Relaxed point defects in NaHf2AgAu2O6 (C2/m)

Each is one defect in a periodic cell, named by the atoms that it adds and removes. Nearby atoms may have rearranged, and its site needn't be the most stable one. Unless it was free, the lattice is the bulk crystal's, which may come from another functional.

Na in place of one Hf atom (Ag12Au24Hf23Na13O72, charge -3), relaxed in r2SCAN:
144
Lattice="1.7116 0 12.4643 7.7116 -9.848 -6.3494 7.7116 9.848 -6.3494" pbc="T T T"
Au 14.368 1.702 -9.524
Au 11.55 3.14 -9.51
O 11.645 -3.044 -7.489
O 14.496 -1.849 -7.521
O 14.482 1.843 -7.489
O 11.644 3.095 -7.468
O 11.325 0.04 -7.429
Na 10.49 -4.957 -6.374
Hf 10.543 -1.595 -6.412
Na 13.426 0.002 -6.41
Hf 10.58 1.628 -6.386
Na 10.573 4.94 -6.381
Na 7.711 -9.759 -6.349
Hf 7.711 -3.368 -6.348
Na 7.711 0.024 -6.347
Hf 7.711 3.334 -6.348
Hf 7.711 6.563 -6.349
O 15.552 0.002 -5.419
O 9.519 -3.003 -5.281
O 12.365 -1.838 -5.339
O 6.63 -1.713 -5.254
O 9.858 0.034 -5.337
O 6.635 1.878 -5.261
O 12.351 1.872 -5.311
O 9.496 3.095 -5.291
O 6.977 4.939 -5.306
O 9.493 6.774 -5.29
O 6.632 7.992 -5.253
O 9.754 -6.813 -5.222
O 6.891 -4.695 -5.218
O 6.493 -8.198 -5.149
Ag 12.361 -4.937 -3.306
Au 9.568 -3.086 -3.251
Au 12.428 -1.803 -3.301
Ag 15.296 0.041 -3.323
Au 12.374 1.78 -3.261
Au 9.566 6.727 -3.253
Au 9.652 -6.723 -3.245
Ag 6.677 -4.902 -3.206
Au 3.861 -3.129 -3.171
Au 6.707 -1.732 -3.224
Ag 3.859 0.017 -3.161
Ag 9.59 0.01 -3.246
Au 6.719 1.812 -3.222
Au 3.873 3.14 -3.188
Au 9.558 3.152 -3.249
Ag 6.704 4.943 -3.21
Au 6.705 8.065 -3.214
O 12.483 -1.885 -1.261
O 9.612 -6.76 -1.198
O 12.144 -4.918 -1.205
O 9.632 -3.064 -1.206
O 6.788 -1.855 -1.178
O 9.299 0.006 -1.154
O 14.986 -0.025 -1.247
O 12.386 1.812 -1.225
O 6.801 1.872 -1.185
O 3.968 3.07 -1.157
O 9.617 3.088 -1.209
O 12.156 4.929 -1.193
O 9.638 6.788 -1.212
O 6.453 -4.934 -1.114
O 3.933 -3.095 -1.132
O 3.673 -0.053 -1.063
O 6.453 4.939 -1.117
Hf 11.408 -6.537 -0.169
Hf 14.26 -1.586 -0.186
Na 11.412 -0.002 -0.152
Hf 14.325 1.648 -0.184
Hf 11.434 3.302 -0.163
Hf 11.435 6.54 -0.156
Hf 8.567 -8.225 -0.116
Hf 5.725 -6.537 -0.064
Na 8.567 -4.917 -0.117
Hf 5.715 -3.313 -0.089
Hf 11.419 -3.314 -0.144
Hf 8.567 -1.609 -0.116
Na 5.722 -0.002 -0.081
Hf 8.567 1.627 -0.117
Hf 5.7 3.302 -0.069
Na 8.567 4.935 -0.117
Hf 5.699 6.54 -0.077
Hf 8.567 8.243 -0.116
Hf 2.874 -1.586 -0.047
Hf 2.81 1.648 -0.049
O 13.461 -0.052 0.829
O 10.68 -4.934 0.881
O 13.2 -3.094 0.9
O 10.347 -1.855 0.945
O 7.834 0.007 0.922
O 13.167 3.07 0.923
O 10.681 4.94 0.883
O 7.522 -6.759 0.963
O 4.989 -4.918 0.972
O 7.5 -3.064 0.975
O 4.651 -1.884 1.027
O 2.148 -0.025 1.014
O 4.748 1.812 0.992
O 10.332 1.872 0.952
O 7.518 3.089 0.975
O 4.978 4.93 0.96
O 7.494 6.789 0.98
Au 13.273 -3.128 2.939
Ag 13.274 0.017 2.928
Au 7.482 -6.724 3.01
Ag 10.454 -4.903 2.972
Au 7.565 -3.088 3.02
Au 10.428 -1.731 2.991
Ag 7.545 0.01 3.013
Au 4.76 1.781 3.028
Au 10.414 1.812 2.989
Au 7.576 3.153 3.015
Ag 10.43 4.942 2.977
Au 7.567 6.726 3.021
Au 10.429 8.064 2.979
Ag 4.772 -4.938 3.073
Au 4.707 -1.804 3.067
Ag 1.835 0.042 3.09
O 10.642 -8.199 4.916
O 7.381 -6.814 4.988
O 10.244 -4.693 4.984
O 7.614 -3.004 5.05
O 10.504 -1.713 5.021
O 10.496 1.877 5.029
O 10.503 7.992 5.019
O 4.771 -1.839 5.105
O 7.276 0.033 5.104
O 4.781 1.871 5.078
O 7.639 3.094 5.056
O 10.157 4.938 5.073
O 7.639 6.773 5.057
O 1.582 0.001 5.187
Na 9.425 -6.559 6.111
Na 6.644 -4.958 6.141
Na 6.561 4.939 6.147
Hf 6.591 -1.595 6.179
Na 3.707 0.002 6.175
Hf 6.554 1.628 6.152
O 5.808 0.041 7.196
O 5.49 3.095 7.234
O 5.488 -3.043 7.257
O 2.639 -1.849 7.287
O 2.651 1.844 7.256
Au 2.766 1.702 9.292

One Na vacancy (Ag12Au24Hf24Na11O72, charge -1), relaxed in r2SCAN:
143
Lattice="1.7116 0 12.4643 7.7116 -9.848 -6.3494 7.7116 9.848 -6.3494" pbc="T T T"
Ag 11.588 -0.001 -9.511
O 11.636 -3.07 -7.481
O 14.488 -1.847 -7.506
O 14.489 1.847 -7.505
O 11.636 3.07 -7.481
O 11.311 0 -7.42
Na 10.561 -4.94 -6.393
Hf 10.567 -1.615 -6.387
Na 13.429 0 -6.403
Hf 10.567 1.615 -6.385
Na 10.562 4.94 -6.393
Hf 7.712 -6.571 -6.35
Hf 7.711 -3.324 -6.348
Na 7.711 0 -6.348
Hf 7.711 3.324 -6.349
Hf 7.712 6.571 -6.347
O 15.559 0 -5.419
O 9.491 -6.784 -5.278
O 6.986 -4.919 -5.307
O 9.498 -3.067 -5.29
O 6.637 -1.852 -5.253
O 12.35 -1.862 -5.326
O 9.835 0 -5.345
O 6.637 1.852 -5.252
O 12.35 1.862 -5.326
O 9.498 3.068 -5.29
O 6.986 4.919 -5.307
O 9.491 6.784 -5.279
O 6.588 -7.896 -5.208
O 6.588 7.897 -5.209
Au 9.567 -3.126 -3.251
Au 12.419 -1.806 -3.284
Ag 9.578 0 -3.25
Ag 15.299 0 -3.33
Au 12.422 1.807 -3.283
Au 9.566 3.126 -3.251
Au 6.691 -8.018 -3.192
Au 9.563 -6.718 -3.246
Ag 6.709 -4.923 -3.217
Au 3.868 -3.129 -3.174
Au 6.709 -1.791 -3.215
Au 6.711 1.79 -3.214
Au 3.866 3.13 -3.174
Ag 6.708 4.922 -3.217
Au 9.565 6.72 -3.247
Au 6.688 8.019 -3.193
O 14.912 0 -1.282
O 9.636 -6.774 -1.208
O 12.157 -4.923 -1.198
O 9.636 -3.064 -1.212
O 6.785 -1.852 -1.176
O 12.495 -1.868 -1.248
O 9.303 0 -1.157
O 6.785 1.852 -1.175
O 12.495 1.867 -1.247
O 9.636 3.064 -1.213
O 12.157 4.923 -1.198
O 9.636 6.774 -1.209
O 6.445 -4.925 -1.12
O 3.942 -3.063 -1.139
O 3.571 0 -1.098
O 3.942 3.063 -1.138
O 6.445 4.925 -1.12
Hf 11.424 -6.531 -0.156
Hf 11.431 -3.306 -0.153
Hf 14.312 -1.595 -0.196
Na 11.438 0 -0.158
Hf 14.312 1.594 -0.192
Hf 11.431 3.306 -0.154
Hf 11.424 6.531 -0.155
Hf 8.568 -8.234 -0.115
Hf 5.71 -6.531 -0.078
Na 8.567 -4.919 -0.116
Hf 5.704 -3.306 -0.079
Hf 8.567 -1.612 -0.117
Na 5.696 0 -0.071
Hf 8.567 1.613 -0.116
Hf 5.703 3.306 -0.08
Na 8.567 4.919 -0.116
Hf 5.71 6.531 -0.076
Hf 8.567 8.234 -0.118
Hf 2.822 -1.597 -0.041
Hf 2.822 1.597 -0.037
O 10.69 -4.925 0.887
O 13.193 -3.063 0.905
O 10.349 -1.853 0.943
O 7.832 0 0.924
O 13.563 0 0.867
O 10.349 1.852 0.943
O 13.193 3.063 0.905
O 10.69 4.925 0.887
O 7.498 -6.774 0.976
O 4.977 -4.923 0.965
O 7.498 -3.064 0.98
O 4.639 -1.868 1.014
O 2.222 -0.001 1.047
O 4.639 1.868 1.016
O 7.498 3.064 0.98
O 4.977 4.923 0.965
O 7.498 6.774 0.976
Au 13.268 -3.13 2.941
Au 13.265 3.129 2.941
Au 10.446 -8.019 2.959
Au 7.568 -6.72 3.014
Ag 10.425 -4.922 2.984
Au 7.567 -3.126 3.018
Au 10.422 -1.791 2.982
Ag 7.556 0 3.017
Au 10.424 1.791 2.983
Au 7.567 3.126 3.018
Ag 10.425 4.923 2.984
Au 7.57 6.718 3.014
Au 10.443 8.018 2.959
Ag 4.711 -4.923 3.058
Au 4.711 -1.806 3.051
Ag 1.833 0 3.095
Au 4.714 1.806 3.052
Ag 4.712 4.924 3.058
O 10.546 -7.897 4.976
O 7.644 -6.785 5.047
O 10.497 -1.852 5.02
O 10.497 1.852 5.02
O 7.643 6.785 5.047
O 10.546 7.896 4.975
O 10.148 -4.918 5.074
O 7.636 -3.067 5.057
O 4.785 -1.862 5.093
O 7.299 0 5.112
O 4.784 1.862 5.094
O 7.636 3.067 5.057
O 10.148 4.918 5.074
O 1.575 0 5.185
Na 6.572 -4.94 6.159
Hf 6.567 -1.615 6.152
Na 3.705 0 6.168
Hf 6.567 1.615 6.154
Na 6.573 4.94 6.158
O 5.499 -3.07 7.248
O 5.823 0 7.189
O 5.499 3.07 7.249
O 2.646 -1.847 7.272
O 2.646 1.847 7.273
Ag 5.547 0.001 9.28
